Relaxed crystal structures

Sr3Ga3NbSi2O14 (P321), relaxed in r2SCAN:
{"group": "P321", "cell": {"a": 8.3, "c": 5.081}, "sites": [["Sr", "3e", 0.4281, 0, 0], ["Ga", "3f", 0.746, 0, 0.5], ["Nb", "1a", 0, 0, 0], ["Si", "2d", "1/3", "2/3", 0.464], ["O", "2d", "1/3", "2/3", 0.7782], ["O", "6g", 0.0941, 0.2217, 0.7682], ["O", "6g", 0.1668, 0.6927, 0.3305]]}
